Relaxed structures from a DFT study of one Na atom on free-standing monolayer 1H-MoS2 with two S vacancies, one in each face and as close as they can be, at 2% biaxial tension

They can include metastable forms and reference structures, such as a clean host or a free molecule. Learned potentials proposed many of the starting structures, and made any amorphous part.

A slab (Mo27NaS52, net moment 1 μB), relaxed in r2SCAN+rVV10:
80
Lattice="14.5613 8.407 0 -14.5613 8.407 0 0 0 17" pbc="T T F"
S -1.583 2.674 6
S 1.579 2.673 6
S -9.726 5.614 5.97
S -6.473 5.606 5.973
S -3.229 5.576 5.975
S -0.001 5.57 5.984
S 3.226 5.575 5.975
S 6.47 5.606 5.973
S 9.724 5.615 5.97
S -11.406 8.404 5.96
S -8.109 8.409 5.97
S -4.851 8.408 5.974
S -1.62 8.407 5.972
S 1.617 8.407 5.972
S 4.849 8.407 5.974
S 8.106 8.409 5.97
S 11.404 8.405 5.961
S -9.719 11.2 5.973
S -6.47 11.211 5.971
S -3.216 11.24 5.969
S -0.001 11.236 5.967
S 3.214 11.24 5.969
S 6.467 11.21 5.971
S 9.716 11.2 5.973
S -1.549 14.124 5.969
S 1.548 14.123 5.969
Mo -3.231 3.698 7.511
Mo -0.002 3.674 7.507
Mo 3.227 3.697 7.511
Mo 6.469 3.733 7.506
Mo -8.102 6.542 7.505
Mo -4.848 6.532 7.51
Mo -1.623 6.528 7.508
Mo 1.62 6.528 7.508
Mo 4.846 6.531 7.51
Mo 8.099 6.542 7.505
Mo -11.357 6.56 7.504
Mo 11.355 6.561 7.504
Mo -13.027 9.18 7.513
Mo 13.024 9.184 7.513
Mo -9.735 9.338 7.506
Mo -6.479 9.34 7.505
Mo 6.476 9.34 7.505
Mo 9.732 9.338 7.506
Mo -3.231 9.358 7.504
Mo -0.001 9.354 7.503
Mo 3.229 9.358 7.504
Mo 8.09 12.14 7.506
Mo -4.845 12.155 7.503
Mo -1.591 12.191 7.502
Mo 1.59 12.19 7.502
Mo 4.843 12.154 7.503
Mo 0.001 15.161 7.503
S -1.594 2.674 9.028
S 1.59 2.672 9.027
S -6.477 5.606 9.039
S -3.23 5.579 9.043
S -0.001 5.587 9.03
S 3.228 5.578 9.043
S 6.475 5.605 9.039
S -8.108 8.409 9.04
S -4.851 8.412 9.038
S -1.62 8.415 9.035
S 1.617 8.414 9.035
S 4.849 8.412 9.038
S 8.105 8.409 9.04
S -9.711 11.198 9.041
S -6.467 11.211 9.038
S -3.215 11.242 9.036
S -0.001 11.237 9.037
S 3.213 11.241 9.036
S 6.465 11.211 9.038
S 9.708 11.199 9.041
S -4.836 14.02 9.037
S 4.835 14.019 9.037
S -1.549 14.122 9.035
S 1.547 14.122 9.036
S -11.398 8.398 9.054
S 11.396 8.399 9.053
Na -0.003 3.699 11.04

A slab (Mo27NaS52, net moment 1 μB), relaxed in r2SCAN+rVV10:
80
Lattice="14.5613 8.407 0 -14.5613 8.407 0 0 0 17" pbc="T T F"
S -1.592 2.726 5.948
S 1.549 2.668 5.961
S -4.848 2.802 5.955
S 4.828 2.786 5.957
S -9.717 5.616 5.961
S -6.471 5.612 5.958
S -3.231 5.59 5.955
S -0.004 5.571 5.96
S 3.215 5.561 5.959
S 6.467 5.601 5.959
S 9.731 5.63 5.964
S -11.446 8.404 5.961
S -8.12 8.415 5.96
S -4.853 8.419 5.961
S -1.618 8.405 5.961
S 1.615 8.394 5.961
S 4.85 8.397 5.96
S 8.11 8.412 5.958
S 11.423 8.436 5.97
S -6.472 11.218 5.961
S -3.214 11.247 5.964
S 0.003 11.223 5.97
S 3.227 11.22 5.96
S 6.47 11.21 5.959
S -1.532 14.131 5.989
S 1.59 14.081 5.955
Mo -1.487 0.917 7.491
Mo -6.469 3.739 7.491
Mo -3.227 3.716 7.49
Mo -0.013 3.68 7.491
Mo 3.202 3.679 7.492
Mo 6.457 3.731 7.492
Mo -8.096 6.546 7.494
Mo -4.847 6.54 7.491
Mo -1.619 6.523 7.493
Mo 1.609 6.513 7.493
Mo 4.838 6.519 7.492
Mo 8.096 6.543 7.494
Mo -11.345 6.553 7.501
Mo 11.355 6.586 7.5
Mo -13.12 9.205 7.494
Mo -9.757 9.341 7.494
Mo -6.485 9.346 7.493
Mo 0.001 9.331 7.498
Mo 3.232 9.34 7.494
Mo 6.477 9.337 7.492
Mo -3.23 9.36 7.495
Mo 9.737 9.355 7.493
Mo -4.846 12.165 7.495
Mo -1.59 12.188 7.496
Mo 1.617 12.164 7.496
Mo 4.85 12.15 7.495
Mo 0.107 15.112 7.498
S -1.593 2.727 9.032
S 1.548 2.671 9.023
S -4.848 2.804 9.026
S 4.828 2.789 9.027
S -9.708 5.615 9.029
S -6.469 5.611 9.025
S -3.232 5.587 9.027
S -0.005 5.569 9.024
S 3.216 5.559 9.024
S 6.465 5.601 9.025
S 9.723 5.629 9.027
S -11.444 8.413 9.029
S -8.119 8.415 9.027
S -4.855 8.417 9.024
S -1.622 8.397 9.027
S 1.62 8.388 9.027
S 4.852 8.395 9.024
S 8.11 8.413 9.027
S 11.421 8.445 9.017
S -6.475 11.217 9.025
S -3.219 11.244 9.027
S 0.004 11.21 9.022
S 3.233 11.217 9.03
S 6.473 11.209 9.025
S -1.54 14.137 9.012
S 1.599 14.086 9.045
Na -0.038 13.069 11.052

A slab (Mo27NaS52, net moment 1 μB), relaxed in r2SCAN+rVV10:
80
Lattice="14.5613 8.407 0 -14.5613 8.407 0 0 0 17" pbc="T T F"
S -1.568 2.746 6.309
S 1.578 2.68 6.334
S -4.825 2.792 6.336
S -9.7 5.602 6.336
S -6.455 5.601 6.339
S -3.214 5.587 6.335
S 0.021 5.578 6.336
S 3.245 5.557 6.342
S 6.497 5.591 6.342
S -11.43 8.399 6.333
S -8.106 8.405 6.342
S -4.838 8.407 6.342
S -1.598 8.398 6.339
S 1.642 8.389 6.339
S 4.881 8.387 6.342
S 8.143 8.402 6.34
S 11.452 8.417 6.336
S -9.709 11.186 6.342
S -6.451 11.204 6.342
S -3.193 11.225 6.34
S 0.025 11.207 6.336
S 3.251 11.204 6.335
S 6.493 11.197 6.339
S -4.805 14.017 6.338
S 1.614 14.05 6.309
S -1.525 14.085 6.337
Mo -1.448 0.93 7.833
Mo 0.105 15.064 7.834
Mo -6.448 3.728 7.873
Mo -3.205 3.711 7.867
Mo 0.013 3.687 7.864
Mo 3.229 3.676 7.875
Mo -8.084 6.534 7.872
Mo -4.831 6.53 7.873
Mo -1.597 6.52 7.871
Mo 1.636 6.512 7.872
Mo 4.869 6.512 7.875
Mo 8.13 6.532 7.873
Mo -13.105 9.221 7.862
Mo -9.743 9.331 7.875
Mo -6.468 9.334 7.875
Mo -3.211 9.346 7.874
Mo 0.024 9.332 7.873
Mo 3.259 9.331 7.873
Mo 6.508 9.326 7.874
Mo 9.773 9.344 7.871
Mo -8.078 12.127 7.876
Mo -4.819 12.148 7.873
Mo 1.631 12.15 7.867
Mo 4.868 12.137 7.871
Mo -1.563 12.166 7.871
Mo 3.22 14.948 7.864
Mo -3.164 14.965 7.863
S -1.56 2.721 9.402
S 1.567 2.672 9.401
S -4.822 2.793 9.404
S -9.706 5.604 9.401
S -6.456 5.6 9.406
S -3.211 5.582 9.406
S 0.02 5.571 9.401
S 3.243 5.559 9.406
S 6.499 5.593 9.407
S -11.443 8.394 9.402
S -8.106 8.402 9.407
S -4.837 8.405 9.406
S -1.597 8.396 9.406
S 1.641 8.389 9.406
S 4.88 8.388 9.406
S 8.146 8.402 9.405
S 11.482 8.424 9.382
S -9.709 11.186 9.41
S -6.449 11.205 9.407
S -3.192 11.227 9.405
S 0.028 11.208 9.404
S 3.248 11.208 9.406
S 6.492 11.199 9.406
S -4.798 14.022 9.4
S -1.504 14.106 9.382
S 1.597 14.068 9.403
Na -0.244 16.653 10.691
